Relaxed surfaces of Nb2Be17 (R-3m)

Miller indices refer to the conventional cell with roughly a = 7.4 Å, c = 10.7 Å. A slab's termination, or an adsorbate's site, needn't be the most stable one. Unless it was free, the lattice is the bulk crystal's, which may come from another functional.

A (10-11) slab (34 Be and 4 Nb atoms), relaxed in RPBE with the first 19 atoms held:
38
Lattice="5.6027 0 0 -0.6778 5.5616 0 0 0 25.4957" pbc="T T F"
Be -0.627 5.516 6.311
Be 2.205 0.824 6.714
Be 0.645 2.218 6.716
Be 4.373 3.273 6.714
Be 2.801 4.653 6.716
Be 4.257 1.192 7.291
Be 0.737 4.309 7.477
Be 0.772 0.768 8.302
Be 4.256 4.702 8.302
Be -0.276 2.739 8.583
Nb 2.52 2.73 8.55
Be 2.173 5.504 8.583
Be 4.586 0.9 9.451
Be 0.714 1.887 10.298
Be 3.138 4.624 10.298
Nb 0.331 4.669 10.337
Be 2.797 1.024 10.587
Be 4.247 2.662 10.587
Be 2.177 3.033 11.327
Be 4.935 0.591 11.668
Be 1.448 1.197 12.205
Be 0.092 2.829 12.223
Be 3.912 3.979 12.205
Be 2.128 5.128 12.223
Be 3.56 1.809 12.768
Be 0.038 4.928 13.093
Be 0.093 1.371 13.847
Be 3.575 5.303 13.847
Be 2.191 0.509 14.143
Nb 1.897 3.282 14.098
Be 4.685 3.325 14.143
Be 3.888 1.518 15.042
Nb -0.304 5.231 15.729
Be -0.02 2.449 15.919
Be 2.492 5.285 15.919
Be 2.004 1.586 16.099
Be 3.593 3.381 16.099
Be 1.451 3.677 16.636

A (10-11) slab with S added as an adsorbate (68 Be, 8 Nb and 1 S atoms), relaxed in RPBE with the first 38 atoms held:
77
Lattice="4.9249 5.5616 0 -6.2806 5.5616 0 0 0 25.4957" pbc="T T F"
Be -6.229 5.516 6.311
Be -0.627 5.516 6.311
Be 0.645 2.218 6.716
Be -1.229 3.273 6.714
Be -2.802 4.653 6.716
Be 2.801 4.653 6.716
Be -4.075 6.386 6.714
Be 1.527 6.386 6.714
Be -0.033 7.78 6.716
Be -1.907 8.835 6.714
Be -1.346 1.192 7.291
Be -2.024 6.753 7.291
Be -4.866 4.309 7.477
Be 0.737 4.309 7.477
Be -1.347 4.702 8.302
Be -5.509 6.329 8.302
Be 0.094 6.329 8.302
Be -2.025 10.264 8.302
Nb -3.082 2.73 8.55
Be -0.276 2.739 8.583
Be -3.43 5.504 8.583
Be 2.173 5.504 8.583
Nb -3.76 8.291 8.55
Be -0.954 8.301 8.583
Be -1.017 0.9 9.451
Be -1.695 6.462 9.451
Be 0.714 1.887 10.298
Be -2.464 4.624 10.298
Be 3.138 4.624 10.298
Nb -5.272 4.669 10.337
Nb 0.331 4.669 10.337
Be 0.036 7.448 10.298
Be -1.356 2.662 10.587
Be -3.484 6.585 10.587
Be 2.119 6.585 10.587
Be -2.033 8.223 10.587
Be -3.425 3.033 11.327
Be 2.177 3.033 11.327
Be -0.665 0.59 11.663
Be -1.343 6.155 11.667
Be 0.097 2.837 12.232
Be -1.692 3.976 12.215
Be -3.476 5.122 12.222
Be 2.126 5.123 12.215
Be -4.83 6.756 12.205
Be 0.769 6.756 12.203
Be -0.577 8.403 12.215
Be -2.363 9.543 12.2
Be -2.719 7.374 12.77
Be 2.885 7.361 12.767
Be 0.037 4.933 13.099
Be -0.636 10.48 13.088
Be 0.089 1.353 13.832
Be -2.028 5.315 13.84
Be 3.57 5.297 13.842
Be -0.598 6.952 13.818
Nb -3.673 3.291 14.126
Nb 1.865 3.288 14.133
Be -4.094 6.068 14.126
Be 1.521 6.085 14.124
Be -1.609 8.882 14.139
Be -0.918 3.324 14.154
Be -2.384 7.063 15.04
Be 3.211 7.06 15.023
Nb -0.277 5.259 15.739
Nb -0.975 10.753 15.728
Be 0.011 2.379 15.914
Be -3.17 5.273 15.88
Be 2.485 5.262 15.891
Be -0.683 7.989 15.885
Be -4.249 7.125 16.092
Be 1.343 7.134 16.104
Be -2.689 8.902 16.13
Be -1.991 3.31 16.203
Be 0.757 9.2 16.641
Be 1.453 3.641 16.704
S -0.444 3.61 17.631

A (10-11) slab with S added as an adsorbate (68 Be, 8 Nb and 1 S atoms), relaxed in RPBE with the first 38 atoms held:
77
Lattice="4.9249 5.5616 0 -6.2806 5.5616 0 0 0 25.4957" pbc="T T F"
Be -6.229 5.516 6.311
Be -0.627 5.516 6.311
Be 0.645 2.218 6.716
Be -1.229 3.273 6.714
Be -2.802 4.653 6.716
Be 2.801 4.653 6.716
Be -4.075 6.386 6.714
Be 1.527 6.386 6.714
Be -0.033 7.78 6.716
Be -1.907 8.835 6.714
Be -1.346 1.192 7.291
Be -2.024 6.753 7.291
Be -4.866 4.309 7.477
Be 0.737 4.309 7.477
Be -1.347 4.702 8.302
Be -5.509 6.329 8.302
Be 0.094 6.329 8.302
Be -2.025 10.264 8.302
Nb -3.082 2.73 8.55
Be -0.276 2.739 8.583
Be -3.43 5.504 8.583
Be 2.173 5.504 8.583
Nb -3.76 8.291 8.55
Be -0.954 8.301 8.583
Be -1.017 0.9 9.451
Be -1.695 6.462 9.451
Be 0.714 1.887 10.298
Be -2.464 4.624 10.298
Be 3.138 4.624 10.298
Nb -5.272 4.669 10.337
Nb 0.331 4.669 10.337
Be 0.036 7.448 10.298
Be -1.356 2.662 10.587
Be -3.484 6.585 10.587
Be 2.119 6.585 10.587
Be -2.033 8.223 10.587
Be -3.425 3.033 11.327
Be 2.177 3.033 11.327
Be -0.663 0.591 11.673
Be -1.349 6.152 11.664
Be 0.084 2.827 12.221
Be -1.698 3.98 12.199
Be -3.479 5.136 12.218
Be 2.131 5.13 12.223
Be -4.84 6.764 12.212
Be 0.77 6.759 12.201
Be -0.589 8.395 12.218
Be -2.37 9.545 12.212
Be -2.725 7.373 12.77
Be 2.884 7.361 12.771
Be -5.571 4.939 13.119
Be 0.029 4.925 13.089
Be -2.03 5.304 13.826
Be -0.578 6.929 13.843
Be 0.082 1.363 13.863
Be 3.573 5.275 13.897
Nb 1.201 8.846 14.048
Be -0.934 3.319 14.136
Nb 1.873 3.292 14.077
Be 1.506 6.054 14.131
Be -1.596 8.889 14.128
Be -4.092 6.083 14.161
Be -2.349 7.074 15.012
Be 3.174 7.081 15.021
Nb -0.313 5.236 15.722
Nb -5.88 5.276 15.825
Be -0.047 2.493 15.869
Be -3.047 5.251 15.853
Be 2.436 5.275 15.94
Be -0.695 8.05 15.895
Be -2.049 3.389 16.026
Be -2.669 8.996 16.024
Be -4.114 7.195 16.065
Be 1.313 7.159 16.069
Be -4.117 3.668 16.6
Be 1.484 3.569 16.73
S 0.846 1.682 17.587
